Relaxed point defects in Y2MoO6 (C2/c)

Each is one defect in a periodic cell, named by the atoms that it adds and removes. Nearby atoms may have rearranged, and its site needn't be the most stable one. Unless it was free, the lattice is the bulk crystal's, which may come from another functional.

One interstitial Ni atom (Mo8NiO48Y16, charge +3, atomic moments summing to 1 μB), loosely relaxed in r2SCAN:
73
Lattice="6.4942 5.5163 5.0859 -6.4942 5.5163 -5.0859 -3.3938 0 10.1535" pbc="T T T"
Y -4.184 4.175 -3.088
O -5.994 5.081 -2.175
O -3.274 6.01 -1.847
O -3.402 3.239 -1.171
O -1.449 7.84 -0.788
Y -5.23 6.747 -0.594
O -1.098 2.626 -0.54
O -1.355 5.163 0.031
Mo -2.682 4.014 0.298
O -6.841 5.676 0.379
O -4.094 5.007 0.767
Y -0.376 6.963 1.245
Ni -0.29 10.09 1.205
Y -0.506 1.644 1.28
O -3.991 7.733 1.384
O -2.284 3.161 1.85
O -1.486 8.804 1.836
Y -6.125 4.185 1.945
Mo 1.831 3.937 2.251
O 0.534 5.123 2.483
O -2.111 5.963 2.594
Mo -3.6 6.897 2.905
O -7.715 5.323 2.953
O 0.215 2.593 3.072
O 0.682 7.812 3.242
O -5.051 5.954 3.263
O 2.509 3.234 3.786
O -5.126 3.136 3.92
Y -1.244 4.068 3.858
Y -1.337 9.791 3.921
O -3.14 7.988 4.236
O 2.449 6.047 4.434
Y -7.085 6.8 4.495
O -2.738 2.657 4.642
O 5.18 5.106 4.703
Mo 0.969 7.032 4.806
O -3.089 5.225 5.006
O -0.309 5.807 5.077
Mo -4.356 3.971 5.337
O -0.648 8.37 5.523
O -8.804 5.708 5.585
Y 3.391 4.264 5.68
O -5.843 4.952 5.71
O -0.103 3.03 5.812
Y -2.15 1.197 6.334
Y -2.112 6.928 6.313
O 1.693 7.807 6.299
O -6.017 7.789 6.422
O -4.117 3.1 6.873
O 1.559 4.911 7.013
O -3.619 8.348 7.031
O 4.4 5.814 7.157
Mo 0.084 3.927 7.349
O -1.221 5.143 7.561
O -3.916 5.799 7.567
Mo -5.213 6.999 7.857
O -1.56 2.601 8.04
Y 2.745 6.817 8.206
O -1.113 7.973 8.315
Y -2.962 9.698 8.674
O 0.769 3.129 8.836
Y -2.994 4.062 8.831
O 0.686 5.992 9.396
O 3.395 5.336 9.738
Mo -0.678 7.024 9.791
O -2.073 5.955 10.058
Y 1.803 4.199 10.711
O -2.472 8.631 10.677
O -1.987 3.082 10.842
O -0.133 7.701 11.373
O -0.155 4.939 11.968
O 2.551 5.668 12.282
Y 0.979 6.73 13.297

One interstitial Zn atom (Mo8O48Y16Zn, atomic moments summing to 1.9 μB), loosely relaxed in r2SCAN:
73
Lattice="6.4942 5.5163 5.0859 -6.4942 5.5163 -5.0859 -3.3938 0 10.1535" pbc="T T T"
Y -4.352 4.248 -3.132
O -5.966 5.312 -2.141
O -3.23 6.044 -1.837
O -3.369 3.216 -1.18
O -1.479 7.89 -0.654
Y -5.213 6.762 -0.597
O -1.077 2.557 -0.431
O -1.331 5.122 0.054
Mo -2.647 3.933 0.32
O -6.797 5.692 0.402
O -4.084 4.94 0.706
Y -0.35 6.976 1.236
Y -0.462 1.163 1.265
O -4.255 7.782 1.398
O -2.355 3.062 1.869
Y -6.105 4.199 1.93
O -1.889 8.375 2.115
Mo 1.704 3.892 2.395
O 0.44 5.165 2.464
O -2.187 5.834 2.588
O -7.636 5.354 2.946
Mo -3.461 7.051 2.863
O 0.198 2.573 2.96
O 0.688 7.929 3.187
O -4.913 6.076 3.262
Y -1.309 4.019 3.794
Y -1.235 9.823 3.783
O 2.532 3.184 3.856
O -5.18 3.178 3.955
O 2.373 6.035 4.385
O -3.212 7.93 4.428
Y -6.919 6.804 4.491
O -2.802 2.599 4.626
O 5.132 5.279 4.696
Mo 0.943 7.058 4.754
O -0.358 5.857 4.993
O -3.032 5.127 5.132
Mo -4.342 3.936 5.412
O -0.63 8.415 5.448
O -8.511 5.756 5.493
O -0.216 3.053 5.702
Y 3.554 4.189 5.707
O -5.763 4.969 5.776
Y -2.073 1.198 6.329
Y -2.084 6.992 6.347
O 1.635 7.727 6.308
O -5.802 7.723 6.402
O 1.539 4.87 6.936
O -4.017 3.086 6.959
O 4.257 5.687 7.23
Mo 0.068 3.912 7.267
O -3.524 8.396 7.262
O -1.187 5.138 7.476
O -3.877 5.825 7.667
Mo -5.164 7.028 7.943
O -1.457 2.612 8.01
O -1.002 8.036 8.125
Y 2.628 6.731 8.272
Y -3.071 3.983 8.871
Y -2.928 9.884 8.899
O 0.702 3.373 8.974
O 0.733 6.078 9.499
O 3.515 5.303 9.783
Mo -0.686 7.38 9.796
O -2.016 5.992 9.974
Zn -0.537 4.645 10.104
O -2.313 8.495 10.573
O -1.81 3.199 10.727
Y 2.049 4.175 10.86
O 0.013 7.848 11.439
O -0.049 4.86 12.026
O 2.66 5.729 12.331
Y 0.949 6.71 13.268

One interstitial Zn atom (Mo8O48Y16Zn, charge -2), loosely relaxed in r2SCAN:
73
Lattice="6.4942 5.5163 5.0859 -6.4942 5.5163 -5.0859 -3.3938 0 10.1535" pbc="T T T"
Y -4.332 4.212 -3.191
O -5.95 5.292 -2.172
O -3.243 6.187 -1.897
O -3.31 3.309 -1.207
O -1.469 8.008 -0.717
Y -5.192 6.742 -0.599
O -0.993 2.664 -0.353
O -1.316 5.231 0.029
Mo -2.614 4.019 0.32
O -6.838 5.729 0.366
O -4.116 4.997 0.664
Y -0.363 7.02 1.211
Y -0.415 1.168 1.267
O -4.245 7.778 1.369
O -2.393 3.182 1.893
Y -6.101 4.241 1.859
O -1.868 8.457 2.071
Mo 1.679 3.681 2.396
O 0.415 5.071 2.462
O -2.174 5.906 2.558
O -7.669 5.367 2.879
Mo -3.509 7.067 2.851
O 0.095 2.547 2.997
O 0.735 7.913 3.11
O -4.924 5.996 3.232
Y -1.313 4.101 3.793
Y -1.271 9.864 3.751
O -5.338 3.119 4.025
O 2.351 3.228 4.034
O 2.44 6.13 4.394
Y -6.908 6.793 4.442
O -3.196 7.949 4.409
O -2.856 2.628 4.614
O 5.163 5.357 4.732
Mo 0.957 7.114 4.727
O -0.347 5.899 4.987
O -3 5.136 5.111
Mo -4.32 3.907 5.434
O -8.513 5.759 5.446
O -0.606 8.452 5.355
O -0.252 3.098 5.735
Y 3.54 4.254 5.688
O -5.81 4.882 5.787
O -5.703 7.627 6.231
Y -2.102 1.231 6.326
Y -2.111 6.989 6.252
O 1.618 7.77 6.326
O 1.56 4.943 6.927
O -4.075 3.136 7.038
O 4.252 5.766 7.233
O -3.535 8.457 7.173
Mo 0.089 3.948 7.296
O -1.195 5.168 7.521
O -3.822 5.88 7.652
Mo -5.116 7.103 7.873
O -1.048 8.091 7.94
O -1.507 2.629 8.046
Y 2.582 6.739 8.269
O 0.818 3.231 8.818
Y -2.986 9.921 8.835
Y -2.912 4.125 8.932
O 0.694 6.056 9.579
Mo -0.617 7.548 9.585
O 3.467 5.313 9.76
O -2.075 6.091 9.953
O -2.267 8.551 10.468
O -1.761 3.068 10.839
Y 1.909 4.179 10.754
Zn -0.69 5.628 11.123
O -0.141 7.575 11.541
O 0.134 4.562 12.335
O 2.62 5.786 12.294
Y 1.05 6.865 13.374

One interstitial Zn atom (Mo8O48Y16Zn, charge -1, atomic moments summing to 2.8 μB), loosely relaxed in r2SCAN:
73
Lattice="6.4942 5.5163 5.0859 -6.4942 5.5163 -5.0859 -3.3938 0 10.1535" pbc="T T T"
Y -4.36 4.194 -3.187
O -5.951 5.262 -2.161
O -3.211 6.061 -1.886
O -3.266 3.289 -1.231
O -1.484 7.939 -0.709
Y -5.19 6.76 -0.626
O -0.968 2.636 -0.379
O -1.349 5.195 0.013
Mo -2.622 3.988 0.299
O -6.802 5.703 0.369
O -4.081 4.969 0.673
Y -0.382 1.132 1.247
Y -0.487 7.028 1.183
O -4.219 7.795 1.32
O -2.319 3.134 1.857
Y -6.07 4.236 1.924
O -1.93 8.456 2.067
Mo 1.848 3.651 2.166
O 0.518 5.034 2.35
Zn 2.019 6.384 2.397
O -2.176 5.893 2.555
Mo -3.483 7.083 2.819
O 0.218 2.516 2.937
O -7.638 5.339 2.906
O 0.73 7.815 3.071
O -4.92 6.069 3.206
Y -1.206 4.049 3.75
O 2.54 3.163 3.809
Y -1.288 9.848 3.754
O -5.124 3.214 3.926
O 2.502 6.144 4.35
Y -6.937 6.82 4.43
O -3.19 7.944 4.373
O -2.747 2.635 4.622
O 5.215 5.292 4.68
Mo 0.875 7.122 4.885
O -0.411 5.859 4.967
O -3.03 5.175 5.099
Mo -4.299 3.955 5.382
O -8.474 5.684 5.448
O -0.629 8.446 5.446
Y 3.506 4.303 5.615
O -0.167 3.099 5.695
O -5.748 4.944 5.766
Y -2.072 1.2 6.298
Y -2.142 7.009 6.315
O 1.706 7.834 6.348
O -5.992 7.819 6.421
O 1.539 4.985 6.871
O -4.033 3.104 6.951
O -3.658 8.425 7.129
O 4.284 5.739 7.199
Mo 0.106 3.965 7.265
O -1.188 5.168 7.514
O -3.876 5.886 7.634
Mo -5.177 7.083 7.896
O -1.471 2.618 7.971
O -1.083 7.984 8.136
Y 2.675 6.796 8.241
O 0.821 3.26 8.788
Y -2.906 9.804 8.833
Y -2.894 4.086 8.905
O 0.778 6.086 9.452
O 3.457 5.313 9.75
Mo -0.708 7.165 9.738
O -2.089 5.95 10.012
O -2.348 8.457 10.54
O -1.844 2.984 10.65
Y 1.769 4.313 10.759
O -0.121 7.643 11.53
O -0.1 4.915 12.033
O 2.677 5.726 12.287
Y 1.209 6.86 13.36

One interstitial Zn atom (Mo8O48Y16Zn, charge +1, atomic moments summing to 0.9 μB), loosely relaxed in r2SCAN:
73
Lattice="6.4942 5.5163 5.0859 -6.4942 5.5163 -5.0859 -3.3938 0 10.1535" pbc="T T T"
Y -4.356 4.245 -3.126
O -5.965 5.334 -2.142
O -3.237 6.072 -1.835
O -3.35 3.241 -1.173
O -1.515 7.917 -0.673
Y -5.209 6.75 -0.575
O -1.054 2.565 -0.432
O -1.327 5.133 0.064
Mo -2.645 3.948 0.334
O -6.794 5.692 0.405
O -4.077 4.951 0.72
Y -0.462 1.145 1.245
Y -0.375 6.994 1.232
O -4.239 7.782 1.39
O -2.34 3.062 1.875
Y -6.098 4.191 1.928
O -1.881 8.386 2.109
Mo 1.707 3.896 2.358
O 0.496 5.169 2.508
O -2.163 5.839 2.593
O 0.261 2.612 2.906
O -7.645 5.344 2.938
Mo -3.454 7.045 2.857
O -4.904 6.066 3.249
O 0.691 7.927 3.189
Y -1.332 4.022 3.805
Y -1.222 9.819 3.785
O -5.148 3.189 3.942
O 2.456 3.259 3.864
O 2.392 6.056 4.392
O -3.21 7.932 4.414
Y -6.896 6.764 4.474
O -2.783 2.595 4.632
O 5.133 5.284 4.693
Mo 0.948 7.063 4.761
O -0.337 5.843 4.997
O -3.032 5.129 5.129
Mo -4.342 3.937 5.405
O -8.505 5.745 5.486
O -0.624 8.406 5.451
O -0.206 3.046 5.69
Y 3.554 4.213 5.728
O -5.757 4.969 5.78
Y -2.082 1.19 6.337
Y -2.079 6.987 6.341
O 1.643 7.733 6.312
O -5.843 7.76 6.416
O -4.024 3.072 6.95
O 1.532 4.858 6.96
O 4.263 5.692 7.235
O -3.527 8.389 7.242
Mo 0.058 3.9 7.258
O -1.188 5.131 7.476
O -3.879 5.833 7.656
Mo -5.167 7.038 7.929
O -1.459 2.619 8.027
O -1.006 8.02 8.145
Y 2.632 6.739 8.275
Y -3.095 4.002 8.833
Y -2.937 9.872 8.889
O 0.686 3.361 8.991
O 0.735 6.067 9.538
O 3.532 5.308 9.781
Mo -0.706 7.352 9.813
Zn -0.536 4.605 10.036
O -2.009 5.934 9.994
O -2.33 8.48 10.573
O -1.843 3.178 10.785
Y 2.075 4.166 10.825
O -0.009 7.83 11.455
O -0.142 4.819 12.022
O 2.629 5.711 12.317
Y 0.975 6.754 13.294

One interstitial Zn atom (Mo20O120Y40Zn, charge +2), relaxed in r2SCAN:
181
Lattice="9.888 -5.5163 -5.0676 -4.7972 -5.5163 -10.1627 3.3938 11.0327 -10.1535" pbc="T T T"
Zn 8.067 -1.242 -24.108
O 6.301 0.254 -23.269
Y 4.709 1.304 -22.262
O 3.451 3.247 -21.533
Y 7.128 -1.208 -21.439
Y 9.756 1.269 -20.892
O 5.373 -0.172 -20.698
O 5.746 2.624 -20.736
Mo 4.189 3.963 -20.025
O 8.142 0.193 -19.935
O 7.815 -2.613 -19.844
Y 3.805 -1.282 -19.669
O 2.731 4.965 -19.653
O 8.291 3.087 -19.61
O 1.874 2.266 -19.105
Y 6.367 -4.039 -19.016
Y 6.351 1.201 -19.022
O 10.789 2.239 -19.004
O 1.821 -0.553 -18.482
O 4.408 3.093 -18.463
Y 8.902 -1.306 -18.365
Y 0.901 4.295 -18.366
O 4.896 -2.599 -18.211
O 4.561 0.209 -18.162
Mo 8.569 3.962 -18.064
O 7.28 5.169 -17.824
O 4.603 -5.165 -17.714
Mo 3.303 -3.966 -17.459
O -0.945 5.183 -17.47
O 7.304 -0.204 -17.384
O 6.971 2.6 -17.338
O 7.443 -3.092 -17.079
O 10.03 0.53 -17.098
Y 2.975 1.257 -17.127
O -0.739 2.352 -17.062
O 1.833 6.102 -17.094
O 1.108 -2.273 -16.571
Y 5.527 -6.989 -16.528
Y 5.521 -1.201 -16.499
O 1.783 3.258 -16.469
O 9.253 3.256 -16.521
Y 5.513 4.018 -16.495
O 3.593 -3.093 -15.91
O 1.003 0.528 -15.907
Y 8.052 1.256 -15.857
O 4.049 -8.436 -15.718
O 3.733 -0.214 -15.625
O 4.057 2.597 -15.645
Mo 7.732 -3.972 -15.529
Mo -0.454 1.504 -15.524
O 11.987 5.185 -15.522
O 6.431 -5.171 -15.283
O -1.772 0.321 -15.277
O 6.441 5.864 -15.291
O 3.763 -5.866 -15.183
O 3.757 5.162 -15.173
Mo 2.45 -7.042 -14.943
Mo 2.468 3.954 -14.92
O 6.132 -2.604 -14.798
O 6.471 0.2 -14.83
O -1.59 -2.442 -14.553
Y 2.14 -1.291 -14.612
Y 10.139 4.291 -14.63
O 1.003 4.933 -14.567
O 6.544 -7.935 -14.517
O 1.014 -6.064 -14.533
O 9.205 -0.562 -14.513
O 6.638 3.108 -14.538
Y 4.682 -9.585 -13.964
Y 4.673 -4.022 -13.955
O 8.431 -3.262 -14.005
Y 4.672 1.171 -13.958
O 0.242 2.251 -14.013
Y 4.664 6.997 -13.976
O 0.917 -3.26 -13.913
O 9.158 2.263 -13.889
O 2.796 -7.934 -13.4
O 0.137 -0.57 -13.386
O 2.735 3.086 -13.366
Y 7.184 -1.303 -13.3
O 8.314 4.967 -13.34
O 11.52 3.033 -13.21
O 3.21 8.42 -13.156
O 3.209 -2.605 -13.11
O 2.88 0.198 -13.089
Mo 6.902 -7.041 -12.98
Mo -1.31 -1.553 -13.005
Mo 6.849 3.962 -12.969
O -2.611 -0.352 -12.755
O 5.586 -5.867 -12.732
O 5.574 5.192 -12.728
O 2.911 5.838 -12.655
O 2.918 -5.169 -12.63
O 11.114 0.4 -12.619
Mo 1.624 -3.959 -12.386
Mo 9.753 1.525 -12.357
Mo 1.598 7.024 -12.41
O -2.908 -2.91 -12.267
O 5.618 -0.193 -12.283
O 5.296 2.624 -12.276
O 5.291 -8.441 -12.198
Y 1.284 1.268 -12.083
O 0.178 -4.949 -12.004
O 5.762 -3.089 -12.004
O 8.341 0.55 -11.962
O 5.698 7.999 -11.953
Y 3.905 9.828 -11.554
O -0.616 -2.254 -11.475
O 7.592 3.245 -11.467
Y 3.832 -6.981 -11.401
O 8.254 -2.25 -11.369
Y 3.822 -1.19 -11.42
O 0.04 3.241 -11.362
Y 3.796 4.015 -11.422
O 10.128 2.482 -10.883
O 7.472 6.068 -10.87
O 1.883 7.867 -10.871
O 7.485 -4.943 -10.827
Y -1.833 -4.217 -10.769
O 1.888 -3.089 -10.824
O -0.71 0.558 -10.846
Y 6.328 1.29 -10.741
O 2.343 2.589 -10.578
O 2.03 -0.211 -10.55
Mo 6.064 7.047 -10.472
Mo 6.034 -3.958 -10.446
O 4.746 -5.168 -10.197
O 4.703 5.919 -10.215
O 2.087 -5.859 -10.089
O 10.238 -0.327 -10.102
O 2.052 5.136 -10.096
Mo 8.947 -1.541 -9.847
Mo 0.745 3.94 -9.841
O -3.439 -5.263 -9.738
O 4.45 -2.603 -9.722
O 4.755 0.207 -9.746
Y 0.444 -1.283 -9.55
O 4.309 8.547 -9.624
O 7.494 -0.566 -9.46
O 4.91 3.094 -9.491
Y 2.978 -4.015 -8.886
O 6.731 -3.275 -8.902
Y 2.962 1.18 -8.878
Y 2.967 6.89 -8.881
O -0.807 -3.239 -8.831
O 7.39 2.261 -8.819
O 6.642 -6.101 -8.272
O 9.23 -2.427 -8.302
O -1.555 -0.549 -8.318
O 1.034 3.084 -8.281
Y 5.507 -1.275 -8.224
O 9.382 -5.318 -7.972
O 1.492 -2.616 -8.026
O 1.176 0.193 -8.006
Mo 5.188 3.943 -7.922
O 3.885 5.139 -7.668
O 1.197 -5.173 -7.554
Mo -0.074 -3.947 -7.32
O 3.915 -0.21 -7.208
O 3.602 2.598 -7.192
Y 7.775 -4.238 -7.018
Y -0.403 1.292 -7.001
O 4.062 -3.091 -6.929
O 6.658 0.559 -6.912
O -2.306 -2.241 -6.392
O 6.557 -2.24 -6.295
Y 2.119 -1.178 -6.339
Y 2.132 4.016 -6.335
O 0.186 -3.094 -5.757
O 5.807 -4.931 -5.747
Y 4.659 1.286 -5.688
O 0.329 -0.197 -5.46
O 0.662 2.611 -5.504
Mo 4.324 -3.946 -5.371
O 3.07 0.205 -4.681
O 2.76 -2.613 -4.64
Y -1.266 -1.285 -4.474
O 5.06 -3.237 -3.859
Y 1.286 1.215 -3.819
Y 3.847 -1.257 -3.161
O 2.261 -0.18 -2.15

One interstitial S atom (Mo8O48SY16, charge -2), loosely relaxed in r2SCAN:
73
Lattice="6.4942 5.5163 5.0859 -6.4942 5.5163 -5.0859 -3.3938 0 10.1535" pbc="T T T"
Y -4.454 4.202 -3.114
O -6.015 5.425 -2.163
O -3.25 6.189 -2.075
O -2.85 3.476 -1.639
O -1.551 7.929 -0.766
Y -5.436 6.98 -0.687
O -0.995 2.496 -0.453
Mo -2.591 3.822 0.147
O -1.068 4.964 0.148
O -4.482 3.687 0.209
O -6.808 5.751 0.396
S -3.432 5.985 0.678
Y -0.452 1.165 1.234
Y -0.561 6.944 1.226
O -4.458 8.118 1.669
O -2.426 2.982 1.764
Y -6.033 4.235 1.928
O -1.932 8.458 2.057
Mo 1.796 4.015 2.196
O 0.612 5.288 2.458
O 0.147 2.726 2.818
O -7.645 5.308 2.931
O -1.987 6.028 2.942
Mo -3.493 7.104 2.878
O 0.656 8.1 3.274
O -4.916 6.106 3.369
O 2.381 3.387 3.813
Y -1.27 4.113 3.811
Y -1.239 9.829 3.781
O -4.974 3.323 3.861
O -3.216 8 4.44
O 2.519 6.41 4.515
Y -6.943 6.815 4.468
O -2.68 2.622 4.615
O 5.129 5.265 4.656
Mo 0.974 7.258 4.902
O -0.258 5.96 4.955
O -2.984 5.162 5.227
Mo -4.306 3.979 5.405
O -8.523 5.694 5.459
O -0.709 8.528 5.527
O -0.205 3.151 5.668
Y 3.514 4.266 5.7
O -5.77 4.906 5.804
Y -2.104 1.194 6.335
Y -2.041 7.009 6.347
O -5.786 7.789 6.268
O 1.189 7.472 6.715
O -4.001 2.999 6.891
O 1.558 5 6.948
O 4.283 5.699 7.208
O -3.542 8.41 7.181
Mo 0.178 3.952 7.295
O -1.146 5.15 7.5
O -3.841 5.827 7.674
Mo -5.132 7.066 7.822
O -1.463 2.561 8.003
Y 2.726 6.83 8.235
O -1.062 7.99 8.322
O 0.678 3.4 8.945
Y -2.945 4.005 8.861
Y -2.932 9.818 8.882
O 0.738 6.165 9.482
O 3.471 5.323 9.744
Mo -0.763 7.067 9.843
O -1.993 5.81 10.045
O -2.412 8.385 10.59
O -1.826 3.105 10.8
Y 1.901 4.218 10.751
O -0.112 7.746 11.387
O -0.079 4.926 12.022
O 2.635 5.688 12.29
Y 1.033 6.789 13.228

One interstitial S atom (Mo8O48SY16), loosely relaxed in r2SCAN:
73
Lattice="6.4942 5.5163 5.0859 -6.4942 5.5163 -5.0859 -3.3938 0 10.1535" pbc="T T T"
Y -4.428 4.256 -3.14
O -3.087 5.968 -2.168
O -6.01 5.414 -2.137
O -3.289 3.336 -1.225
Y -5.581 7.055 -0.656
O -1.628 7.783 -0.668
O -1.018 2.559 -0.494
Mo -2.352 3.826 0.227
O -0.909 4.97 0.163
O -6.856 5.699 0.418
S -3.496 5.916 0.491
O -4.155 4.5 0.983
Y -0.45 1.154 1.25
Y -0.418 6.985 1.26
O -4.461 8.134 1.577
O -2.286 2.989 1.819
Y -6.19 4.155 1.994
O -1.96 8.415 2.042
Mo 1.808 3.994 2.194
O 0.603 5.258 2.493
O 0.127 2.721 2.81
O -2.04 5.991 2.823
Mo -3.461 7.158 2.853
O -7.7 5.332 2.963
O -4.869 6.094 3.164
O 0.651 8.031 3.233
O 2.424 3.265 3.749
Y -1.323 4.105 3.792
Y -1.268 9.833 3.801
O -5.057 3.22 3.869
O 2.424 6.165 4.388
O -3.246 7.972 4.443
Y -6.923 6.817 4.472
O -2.739 2.61 4.624
O 5.107 5.293 4.659
Mo 0.933 7.095 4.777
O -0.336 5.879 5.003
O -3.019 5.146 5.164
Mo -4.32 3.943 5.379
O -8.527 5.732 5.475
O -0.69 8.433 5.485
O -0.251 3.155 5.652
Y 3.48 4.272 5.679
O -5.76 4.948 5.675
Y -2.145 1.193 6.346
Y -2.092 6.977 6.346
O -5.839 7.812 6.329
O 1.532 7.691 6.367
O -4.049 3.067 6.936
O 1.525 5.074 6.933
O 4.272 5.688 7.208
O -3.579 8.416 7.22
Mo 0.197 3.937 7.277
O -1.128 5.134 7.516
O -3.769 5.854 7.653
Mo -5.105 7.049 7.831
O -1.43 2.562 7.984
Y 2.695 6.803 8.228
O -1.038 7.962 8.265
Y -2.82 4.052 8.813
O 0.73 3.365 8.905
Y -2.965 9.851 8.892
O 0.747 6.145 9.503
O 3.446 5.307 9.745
Mo -0.707 7.119 9.841
O -1.937 5.88 10.074
O -2.378 8.437 10.565
O -1.831 3.126 10.778
Y 1.861 4.228 10.77
O -0.082 7.815 11.409
O -0.097 4.948 12.022
O 2.588 5.712 12.294
Y 0.974 6.766 13.239

One interstitial S atom (Mo8O48SY16, charge +2), loosely relaxed in r2SCAN:
73
Lattice="6.4942 5.5163 5.0859 -6.4942 5.5163 -5.0859 -3.3938 0 10.1535" pbc="T T T"
Y -4.358 4.19 -3.141
O -5.952 5.279 -2.154
O -3.228 5.98 -1.775
O -3.37 3.236 -1.21
Y -5.186 6.772 -0.631
O -1.52 7.888 -0.611
O -1.083 2.569 -0.413
O -1.338 5.136 0.089
Mo -2.659 3.964 0.315
O -6.836 5.713 0.341
O -4.1 4.943 0.702
Y -0.398 1.165 1.27
Y -0.432 6.977 1.293
O -4.161 7.744 1.313
O -2.363 3.082 1.86
Y -6.112 4.225 1.931
O -1.881 8.425 2.138
Mo 1.78 3.892 2.247
O 0.533 5.157 2.461
O -2.196 5.866 2.592
Mo -3.493 7.061 2.848
O -7.7 5.381 2.881
O 0.214 2.582 2.959
O -4.946 6.102 3.231
O 0.652 7.938 3.196
O 2.491 3.204 3.793
O -4.968 3.329 3.781
Y -1.234 4.061 3.77
Y -1.216 9.827 3.78
O 2.362 6.064 4.434
O -3.209 7.965 4.421
Y -6.967 6.743 4.471
O -2.651 2.643 4.587
O 5.134 5.284 4.638
Mo 0.908 7.084 4.757
O -0.371 5.876 5.008
O -3.04 5.23 5.12
Mo -4.291 3.989 5.354
O -8.533 5.649 5.464
O -0.655 8.428 5.48
Y 3.553 4.18 5.694
O -0.169 3.093 5.765
O -5.8 4.866 5.751
O 1.636 7.823 6.257
Y -1.833 1.445 6.358
Y -2.118 7.017 6.352
O -5.961 7.557 6.427
O -3.963 3.184 6.93
O 1.568 4.958 6.897
O -3.683 8.405 7.233
Mo 0.11 4.024 7.293
O 4.291 5.688 7.297
O -1.236 5.165 7.487
O -3.876 5.848 7.728
Mo -5.193 6.986 8.008
O -1.449 2.657 8.098
Y 2.714 6.973 8.069
O -1.171 8.097 8.255
O 0.819 3.22 8.774
Y -2.987 3.994 8.907
Y -2.909 9.801 8.902
O 0.566 6.271 9.087
Mo -0.848 7.116 9.784
O 3.194 5.39 9.921
O -2.053 5.839 10.044
O -2.328 8.406 10.58
Y 1.675 3.74 10.712
O -1.894 3.028 10.835
S 2.081 6.202 10.824
O -0.042 7.608 11.354
O -0.099 4.782 12.047
O 2.717 5.977 12.3
Y 0.84 6.803 13.463

One interstitial S atom (Mo8O48SY16, charge +4), loosely relaxed in r2SCAN:
73
Lattice="6.4942 5.5163 5.0859 -6.4942 5.5163 -5.0859 -3.3938 0 10.1535" pbc="T T T"
O -6 4.64 -2.239
O -3.266 6.125 -1.803
O -3.429 3.279 -1.237
O -1.417 7.926 -0.639
O -1.122 2.627 -0.538
Y -5.14 6.873 -0.446
O -1.395 5.124 0.045
Mo -2.701 3.938 0.303
O -6.817 5.671 0.299
O -4.073 4.998 0.77
O 0.764 8.741 0.842
Y -0.501 1.37 1.133
Y -0.389 6.721 1.309
O -3.83 7.798 1.412
S -0.201 9.736 1.534
O -2.273 3.071 1.841
Y -6.106 4.195 1.94
O -1.346 8.757 1.964
Mo 1.874 3.833 2.182
O 0.516 4.957 2.454
O -2.089 5.923 2.63
O -7.724 5.374 2.9
Mo -3.553 6.902 2.927
O 0.283 2.386 2.995
O -5.043 6.018 3.182
O 0.553 7.601 3.288
O 2.551 3.244 3.775
Y -1.158 3.96 3.817
O -5.092 3.177 3.856
Y -1.471 9.787 4.098
O -3.138 7.989 4.289
O 2.381 6.019 4.425
O 5.03 5.374 4.54
Y -7.006 6.874 4.452
O -2.738 2.675 4.655
Mo 0.908 6.946 4.863
O -3.038 5.248 4.987
O -0.375 5.727 5.155
Mo -4.275 3.972 5.272
Y 3.454 4.381 5.624
O -5.69 5.083 5.586
O -8.472 5.745 5.599
O -0.7 8.351 5.61
O -0.036 3.029 5.798
Y -2.127 1.234 6.341
O 1.698 7.839 6.269
Y -2.173 6.933 6.369
O -6.058 7.906 6.503
O -4.187 3.17 6.87
Y -7.261 4.403 6.969
O 1.554 4.97 6.955
O -3.667 8.433 7.142
Mo 0.087 3.998 7.333
O 4.341 5.727 7.257
O -3.96 5.897 7.644
O -1.201 5.234 7.654
O -1.534 2.679 7.981
Mo -5.189 7.152 7.952
Y 2.736 6.84 8.181
O -1.181 8.039 8.416
Y -3.038 9.924 8.739
O 0.809 3.221 8.795
Y -3.024 4.062 8.834
O 0.753 5.996 9.368
Mo -0.662 6.962 9.734
O 3.353 5.382 9.8
O -2.126 5.992 10.074
O -1.972 3.058 10.75
Y 1.751 4.262 10.764
O -0.224 7.813 11.237
O -0.228 4.999 11.91
O 2.551 5.756 12.263
Y 0.894 6.808 13.239

One interstitial S atom (Mo8O48SY16, charge +6), loosely relaxed in r2SCAN:
73
Lattice="6.4942 5.5163 5.0859 -6.4942 5.5163 -5.0859 -3.3938 0 10.1535" pbc="T T T"
O -3.342 6.127 -1.872
O -3.452 3.333 -1.285
O -1.458 7.713 -0.637
O -1.204 2.42 -0.525
Y -5.051 6.947 -0.38
O -1.408 4.963 0.052
O -6.76 5.691 0.189
O -1.014 10.316 0.169
Mo -2.772 3.844 0.341
O 0.626 8.675 0.688
O -4.015 5.057 0.798
Y -0.425 1.469 1.268
Y -0.423 6.571 1.269
S -0.425 9.523 1.27
O -3.901 7.856 1.49
O -2.218 3.055 1.907
Y -5.992 4.245 1.865
O -1.476 8.675 1.852
Mo 1.924 3.844 2.197
O 0.165 10.317 2.368
O 0.562 4.964 2.487
O -2.092 5.936 2.652
O -7.613 5.407 2.797
Mo -3.542 6.924 2.975
O 0.357 2.42 3.061
O -5.014 6.031 3.249
O 0.607 7.715 3.177
O -5.058 3.253 3.839
O 2.605 3.332 3.822
Y -1.143 3.987 3.859
Y -1.473 9.85 4.049
O -3.09 8.017 4.316
O 2.492 6.128 4.408
Y -6.964 6.899 4.468
O -2.728 2.697 4.697
Mo 0.947 7.078 4.772
O -3.019 5.254 5.017
O -0.275 5.822 5.085
Mo -4.283 3.996 5.29
O -8.484 5.724 5.446
O -0.587 8.372 5.546
O -5.71 5.078 5.641
O -0.01 3.094 5.828
Y 3.147 4.447 5.766
O 1.864 7.966 6.158
Y -2.121 1.252 6.341
Y -2.121 6.937 6.347
O -6.103 7.965 6.532
O -4.23 3.092 6.864
Y -7.391 4.446 6.923
O 1.468 5.08 7.051
O -3.653 8.371 7.149
O 4.241 5.723 7.242
Mo 0.043 3.997 7.403
O -3.967 5.82 7.607
O -1.221 5.255 7.677
Mo -5.189 7.078 7.921
O -1.513 2.695 7.992
Y 2.726 6.896 8.226
O -1.151 8.018 8.378
Y -2.769 9.848 8.644
Y -3.097 3.988 8.833
O 0.819 3.252 8.852
O 0.773 6.031 9.443
Mo -0.7 6.922 9.716
O 3.371 5.405 9.895
O -2.151 5.935 10.04
O -2.024 3.055 10.785
Y 1.751 4.244 10.828
O -0.344 7.854 11.202
O -0.225 5.055 11.895
O 2.52 5.69 12.503
Y 0.81 6.946 13.07
